Relaxed point defects in Sc2CuGe (P21/m)

Each is one defect in a periodic cell, named by the atoms that it adds and removes. Nearby atoms may have rearranged, and its site needn't be the most stable one. Unless it was free, the lattice is the bulk crystal's, which may come from another functional.

One Sc vacancy (Cu12Ge12Sc23, net moment 6.7 μB), relaxed in r2SCAN:
47
Lattice="5.4843 -8.0021 0.0776 -7.9186 0 6.604 -3.0501 -8.0021 -6.7592" pbc="T T T"
Sc 1.126 -13.086 -6.079
Ge -1.771 -8.997 -5.121
Cu -0.182 -11.04 -4.849
Cu -3.263 -6.991 -4.035
Sc -3.007 -11.16 -3.865
Sc 2.532 -10.872 -3.77
Sc -5.57 -8.989 -3.078
Sc -0.05 -13.121 -3.023
Sc -0.043 -9.148 -2.903
Cu -2.827 -8.938 -2.329
Cu -2.812 -5.101 -2.295
Cu -2.876 -13.065 -1.954
Cu 2.606 -9.021 -1.726
Ge -6.872 -7.019 -1.566
Ge -1.332 -7.01 -1.636
Ge -1.385 -11.111 -1.447
Ge -6.86 -10.979 -1.444
Ge -1.387 -2.958 -1.36
Sc -4.145 -10.96 -0.667
Sc -4.111 -7.014 -0.742
Sc 1.317 -11.194 -0.618
Sc -4.139 -15.046 -0.488
Sc 1.314 -7.006 -0.548
Sc -1.343 -8.977 0.399
Sc -1.345 -5.097 0.435
Sc -6.868 -8.896 0.508
Sc -6.864 -5.128 0.5
Sc -1.341 -0.874 0.648
Ge 1.359 -9.069 1.319
Ge -4.095 -8.966 1.302
Ge -4.11 -5.068 1.349
Ge 1.395 -4.998 1.327
Ge -4.171 -12.986 1.464
Cu -2.604 -10.971 1.772
Cu -2.637 -7.025 1.85
Cu -2.622 -3.03 1.766
Cu -8.343 -6.994 2.126
Sc 0.137 -7.012 2.813
Sc -5.373 -3.031 2.825
Sc -5.415 -7.027 2.893
Sc -2.512 -9.004 3.746
Sc -7.955 -4.834 3.69
Sc -2.546 -5.013 3.753
Cu -5.255 -0.987 4.669
Cu -5.295 -4.967 4.845
Ge -3.817 -7.008 5.272
Sc -6.613 -2.862 6.093

One Cu vacancy (Cu11Ge12Sc24, net moment 10 μB), relaxed in r2SCAN:
47
Lattice="5.4843 -8.0021 0.0776 -7.9186 0 6.604 -3.0501 -8.0021 -6.7592" pbc="T T T"
Ge -1.672 -9.027 -5.322
Cu -0.184 -15.007 -4.871
Cu -0.213 -10.999 -4.803
Sc -2.909 -7.002 -3.872
Sc -2.973 -11.034 -3.835
Sc 2.498 -10.957 -3.764
Sc -5.556 -8.976 -3.016
Sc -0.075 -13.023 -2.935
Sc -0.094 -8.998 -2.929
Cu -2.837 -8.999 -1.972
Cu -2.837 -5.002 -1.988
Cu -2.853 -13.005 -1.922
Cu 2.648 -9.005 -1.831
Ge -6.864 -10.982 -1.507
Ge -6.872 -6.999 -1.487
Ge -1.381 -11.009 -1.425
Ge -1.38 -6.999 -1.45
Ge -1.385 -3.013 -1.439
Sc -4.136 -15.008 -0.552
Sc -4.173 -10.97 -0.622
Sc 1.312 -11.026 -0.551
Sc -4.169 -6.994 -0.628
Sc 1.306 -7.003 -0.576
Sc 1.309 -3.007 -0.553
Sc -6.783 -12.971 0.483
Sc -6.831 -8.976 0.476
Sc -1.316 -8.992 0.546
Sc -6.824 -5.012 0.475
Sc -1.323 -5.011 0.547
Sc -1.302 -1.038 0.563
Ge -4.094 -8.988 1.346
Ge -4.105 -12.971 1.354
Ge 1.386 -9.006 1.42
Ge -4.104 -5.004 1.358
Ge 1.396 -5.01 1.412
Cu -2.639 -10.995 1.872
Cu -2.635 -6.999 1.883
Cu -2.657 -3.009 1.889
Sc -5.339 -7.005 2.885
Sc 0.093 -6.993 2.927
Sc -5.417 -3.013 2.852
Sc -8.007 -5.01 3.662
Sc -2.513 -8.994 3.768
Sc -2.515 -5.008 3.775
Cu -5.28 -0.993 4.736
Cu -5.263 -4.999 4.765
Ge -3.799 -7.003 5.3

One Ge vacancy (Cu12Ge11Sc24, net moment 10.6 μB), relaxed in r2SCAN:
47
Lattice="5.4843 -8.0021 0.0776 -7.9186 0 6.604 -3.0501 -8.0021 -6.7592" pbc="T T T"
Ge -1.662 -8.999 -5.331
Cu -0.199 -15.009 -4.779
Cu -0.208 -10.999 -4.796
Sc -2.956 -11.013 -3.847
Sc 2.527 -11.001 -3.758
Sc -2.945 -7.001 -3.814
Sc -5.547 -9.017 -2.995
Sc -0.058 -13 -2.91
Sc -0.079 -8.988 -2.92
Cu -2.828 -13.001 -1.965
Cu -2.823 -8.991 -1.949
Cu -2.827 -5.019 -1.936
Cu 2.649 -9.018 -1.849
Ge -6.872 -11.005 -1.492
Ge -6.851 -7.006 -1.51
Ge -1.374 -10.988 -1.417
Ge -1.38 -3.027 -1.395
Sc -4.151 -15.003 -0.643
Sc -4.163 -11.006 -0.616
Sc -4.148 -7.01 -0.625
Sc 1.313 -11.002 -0.532
Sc 1.371 -7.007 -0.518
Sc 1.319 -3.013 -0.548
Sc -6.794 -13.01 0.485
Sc -6.802 -9.006 0.47
Sc -1.322 -8.969 0.539
Sc -1.317 -5.055 0.541
Sc -6.798 -5.005 0.464
Sc -1.304 -0.993 0.56
Ge -4.094 -13.009 1.351
Ge -4.099 -8.996 1.354
Ge 1.393 -9.012 1.441
Ge -4.101 -5.021 1.354
Ge 1.395 -5.005 1.442
Cu -8.143 -7.004 1.806
Cu -2.625 -3.017 1.841
Cu -2.633 -11.004 1.851
Cu -2.667 -7.009 1.89
Sc -5.407 -3.007 2.843
Sc -5.451 -7.01 2.881
Sc 0.068 -7.008 2.907
Sc -8.003 -5.018 3.684
Sc -2.518 -9.037 3.765
Sc -2.515 -4.981 3.759
Cu -5.268 -5.006 4.746
Cu -5.266 -1.003 4.722
Ge -3.802 -7.007 5.253
